Relaxed surfaces of AlTeI (Pnnm)

Miller indices refer to the conventional cell with roughly a = 6.0 Å, b = 18.2 Å, c = 4.2 Å. A slab's termination, or an adsorbate's site, needn't be the most stable one. Unless it was free, the lattice is the bulk crystal's, which may come from another functional.

A (010) slab (4 Al, 4 I and 4 Te atoms), relaxed in r2SCAN+rVV10:
12
Lattice="4.1379 0 0 0 6.1741 0 0 0 28.7136" pbc="T T F"
I 0 4.561 7.029
Te 2.069 1.442 8.86
Al 0 5.951 9.102
Al 2.069 2.87 11.088
Te 0 4.533 11.345
I 2.069 1.428 13.127
I 2.069 4.746 15.586
Te 0 1.641 17.368
Al 2.069 3.304 17.625
Al 0 0.224 19.611
Te 2.069 4.732 19.854
I 0 1.613 21.685
